Relaxed structures: Al0.0625Ga0.9375As0.5Sb0.5/In0.4375Al0.1875Ga0.375As0.75Sb0.25 on InP(001)

Each layer is strained to the substrate's lattice, and an alloy is one quasirandom cell.

A superlattice of the two layers (Al6As28Ga33In9Sb20), relaxed in r2SCAN:
96
Lattice="8.3226 0 0 0 8.3226 0 0 0 35.7146" pbc="T T T"
Ga 4.142 4.171 0.533
Ga 0.033 4.039 0.608
Ga 4.222 8.319 0.619
Al 8.228 0.114 0.717
As 6.198 0.054 2.105
Sb 6.222 4.123 2.112
Sb 2.106 0.023 2.178
Sb 2.116 4.132 2.173
Ga 6.241 6.358 3.517
Ga 6.14 1.978 3.651
Ga 2.08 6.238 3.692
Ga 2.209 2.076 3.783
As 4.215 2.038 5.19
Sb 8.296 2.049 5.175
Sb 4.214 6.261 5.167
Sb 8.27 6.276 5.176
Ga 4.276 4.051 6.597
Ga 4.178 0.086 6.698
Ga 8.198 4.159 6.698
Ga 8.32 0.005 6.795
As 2.115 0.033 8.111
As 6.219 0.025 8.116
Sb 2.109 4.142 8.097
As 6.203 4.13 8.12
Ga 6.154 6.245 9.442
Ga 6.234 2.07 9.522
Ga 2.191 6.351 9.528
Ga 2.086 1.985 9.607
As 4.191 2.045 10.929
As 8.288 2.042 10.934
As 4.201 6.285 10.935
Sb 8.304 6.262 10.963
Ga 4.175 4.159 12.229
Ga 4.257 0.013 12.367
Ga 8.319 4.034 12.366
Al 8.199 0.124 12.465
Sb 2.108 0.047 13.887
As 6.199 0.051 13.891
Sb 2.137 4.108 13.856
Sb 6.195 4.138 13.878
Ga 6.221 6.358 15.302
Ga 6.126 1.991 15.417
Ga 2.093 6.228 15.355
Ga 2.224 2.086 15.517
Sb 8.307 2.105 16.894
Sb 8.31 6.226 16.866
Sb 4.164 6.28 16.92
As 4.203 2.036 16.965
Ga 4.244 4.066 18.344
Ga 4.142 0.088 18.489
Ga 8.224 4.174 18.455
In 0.053 8.318 18.665
As 6.193 4.207 19.823
Sb 2.116 4.124 19.905
As 6.093 8.273 19.955
As 2.258 0.058 20.105
Al 6.091 6.206 21.253
In 6.217 2.116 21.428
Ga 2.259 6.286 21.403
Ga 2.142 2.059 21.57
Sb 8.295 6.252 22.684
As 0.063 2.064 22.902
As 4.234 6.146 22.862
As 4.136 2.175 23.027
Ga 4.234 4.211 24.408
In 4.233 8.272 24.431
In 8.237 0.008 24.49
In 8.247 4.145 24.465
Sb 2.193 4.261 26.019
As 6.121 4.253 25.994
As 6.218 8.226 26.123
Sb 2.087 8.242 26.16
In 6.185 2.106 27.536
Al 6.195 6.213 27.528
In 2.117 2.14 27.76
Al 2.102 6.198 27.753
As 8.263 6.132 28.948
As 4.199 6.242 29.07
As 8.247 2.184 29.156
As 4.224 2.067 29.267
Ga 4.241 4.196 30.503
Ga 8.22 4.221 30.505
In 8.313 8.261 30.528
Ga 4.176 8.278 30.558
As 6.222 4.269 31.932
Sb 2.082 4.176 32.003
As 6.145 8.216 31.994
As 2.177 8.311 32.026
In 6.225 2.096 33.413
Al 6.14 6.23 33.397
Ga 2.109 1.984 33.495
Ga 2.183 6.341 33.487
As 0.071 2.032 34.911
As 4.096 2.06 34.945
As 4.191 6.264 34.901
Sb 8.305 6.265 34.921
